Relaxed structures: Cmcm YGe3(001) on R-3m RbHoSe2(0001)

2 cells of YGe3(001) on 6 of RbHoSe2(0001), with [100] along [1-210]; the film is strained by +4.5% and +3.1% in the plane and −2.1% along its normal. The learned potential PET-MAD placed the film on the substrate, for up to three pairs of terminations. DFT then relaxed up to 6 Å on each side of the interface, with the rest of the substrate held and the rest of the film rigid, and the same atoms of each slab alone.

The interface (36 Ge, 18 Ho, 18 Rb, 36 Se and 12 Y atoms), relaxed in r2SCAN+rVV10:
120
Lattice="-8.3524 0 0 -2.0881 -10.85 0 0 0 50.4" pbc="T T F"
Rb -8.37 -7.248 7.247
Rb -2.105 -3.631 7.247
Rb -4.193 -0.014 7.247
Se -6.255 -8.434 9.364
Se -2.1 -8.447 9.369
Se -8.343 -4.817 9.364
Se -4.188 -4.83 9.369
Se -6.276 -1.213 9.369
Se -2.079 -1.201 9.364
Ho -8.372 -9.656 10.939
Ho -4.164 -9.64 10.93
Ho -6.252 -6.023 10.93
Ho -2.108 -6.039 10.939
Ho -8.34 -2.407 10.93
Ho -4.196 -2.423 10.939
Se -8.352 -7.233 12.513
Se -4.176 -7.233 12.513
Se -6.264 -3.617 12.513
Se -2.088 -3.617 12.513
Se -4.176 0 12.513
Se 0 0 12.513
Rb -6.264 -8.439 14.91
Rb -2.088 -8.439 14.91
Rb -8.352 -4.822 14.91
Rb -4.176 -4.822 14.91
Rb -6.264 -1.206 14.91
Rb -2.088 -1.206 14.91
Se -8.352 -9.645 17.308
Se -4.176 -9.645 17.308
Se -6.264 -6.028 17.308
Se -2.088 -6.028 17.308
Se -8.352 -2.411 17.308
Se -4.176 -2.411 17.308
Ho -8.352 -7.233 18.859
Ho -4.176 -7.233 18.859
Ho -6.264 -3.617 18.859
Ho -2.088 -3.617 18.859
Ho -4.176 0 18.859
Ho 0 0 18.859
Se -6.264 -8.439 20.411
Se -2.088 -8.439 20.411
Se -8.352 -4.822 20.411
Se -4.176 -4.822 20.411
Se -6.264 -1.206 20.411
Se -2.088 -1.206 20.411
Rb -8.352 -9.645 22.809
Rb -4.176 -9.645 22.809
Rb -6.264 -6.028 22.809
Rb -2.088 -6.028 22.809
Rb -8.352 -2.411 22.809
Rb -4.176 -2.411 22.809
Se -6.259 -10.847 25.175
Se -2.084 -10.833 25.18
Se -8.363 -7.232 25.197
Se -4.167 -7.224 25.187
Se -6.258 -3.62 25.174
Se -2.089 -3.616 25.186
Ho -6.242 -8.434 26.742
Ho -8.338 -4.8 26.748
Ho -6.269 -1.216 26.74
Ho -2.113 -8.443 26.767
Ho -4.186 -4.811 26.762
Ho -2.068 -1.187 26.751
Se -8.351 -9.667 28.246
Se -4.177 -9.636 28.298
Se -6.239 -6.016 28.274
Se -2.111 -5.997 28.289
Se -8.328 -2.392 28.256
Se -4.173 -2.399 28.26
Rb -8.36 -7.241 30.284
Rb -2.026 -3.46 30.544
Rb -4.22 -0.04 30.535
Ge -8.316 -4.72 33.291
Ge -4.146 -4.677 33.299
Y -6.182 -6.856 33.492
Y -2.097 -6.875 33.514
Ge -2.046 -0.717 33.526
Ge -8.295 -9.1 33.573
Ge -4.13 -9.13 33.588
Ge -6.258 -0.689 33.587
Ge -8.352 -1.085 35.134
Ge -4.139 -1.092 35.123
Ge -6.212 -9.439 35.229
Ge -2.006 -9.432 35.235
Y -6.24 -3.332 35.187
Y -2.058 -3.337 35.194
Ge -8.319 -5.972 35.402
Ge -4.14 -5.93 35.418
Ge -8.317 -4.322 37.245
Y -6.23 -6.997 37.301
Y -2.053 -6.999 37.309
Ge -4.144 -4.303 37.259
Ge -6.224 -0.948 37.257
Ge -2.051 -0.941 37.26
Ge -8.335 -9.328 37.366
Ge -4.159 -9.326 37.383
Ge -8.321 -0.998 38.999
Ge -4.145 -0.998 38.999
Ge -6.23 -9.335 39.136
Ge -2.054 -9.335 39.136
Ge -8.316 -5.978 39.173
Ge -4.14 -5.978 39.173
Y -6.233 -3.312 39.158
Y -2.057 -3.312 39.158
Ge -8.315 -9.24 41.054
Ge -4.139 -9.24 41.054
Ge -8.319 -4.387 41.062
Ge -4.143 -4.387 41.062
Ge -6.221 -0.916 41.164
Ge -2.045 -0.916 41.164
Y -6.229 -6.917 41.265
Y -2.053 -6.917 41.265
Ge -6.219 -9.601 42.7
Ge -2.043 -9.601 42.7
Ge -8.313 -1.176 42.808
Ge -4.137 -1.176 42.808
Y -6.229 -3.397 42.953
Y -2.053 -3.397 42.953
Ge -8.316 -5.58 43.21
Ge -4.14 -5.58 43.21

The strained slab of Cmcm YGe3(001) alone (36 Ge and 12 Y atoms), relaxed in r2SCAN+rVV10:
48
Lattice="-8.3524 0 0 -2.0881 -10.85 0 0 0 23.04" pbc="T T F"
Ge -8.31 -4.649 6.579
Ge -4.134 -4.649 6.579
Y -6.222 -6.803 6.722
Y -2.045 -6.803 6.722
Ge -8.307 -9.032 6.836
Ge -4.131 -9.032 6.836
Ge -6.218 -0.597 6.929
Ge -2.042 -0.597 6.929
Ge -6.217 -9.41 8.487
Ge -2.041 -9.41 8.487
Y -6.223 -3.326 8.492
Y -2.047 -3.326 8.492
Ge -8.307 -1.08 8.462
Ge -4.131 -1.08 8.462
Ge -8.306 -5.94 8.678
Ge -4.13 -5.94 8.678
Ge -8.311 -4.315 10.541
Ge -4.135 -4.315 10.541
Y -6.221 -7 10.58
Y -2.044 -7 10.58
Ge -6.228 -0.927 10.555
Ge -2.051 -0.927 10.555
Ge -8.319 -9.31 10.705
Ge -4.143 -9.31 10.705
Ge -8.315 -0.999 12.288
Ge -4.138 -0.999 12.288
Ge -6.224 -9.336 12.425
Ge -2.047 -9.336 12.425
Y -6.227 -3.314 12.447
Y -2.05 -3.314 12.447
Ge -8.31 -5.979 12.462
Ge -4.134 -5.979 12.462
Ge -8.308 -9.242 14.344
Ge -4.132 -9.242 14.344
Ge -8.312 -4.389 14.351
Ge -4.136 -4.389 14.351
Ge -6.215 -0.918 14.453
Ge -2.038 -0.918 14.453
Y -6.222 -6.919 14.554
Y -2.046 -6.919 14.554
Ge -6.213 -9.603 15.989
Ge -2.036 -9.603 15.989
Ge -8.307 -1.178 16.098
Ge -4.131 -1.178 16.098
Y -6.223 -3.399 16.242
Y -2.046 -3.399 16.242
Ge -8.31 -5.581 16.499
Ge -4.133 -5.581 16.499
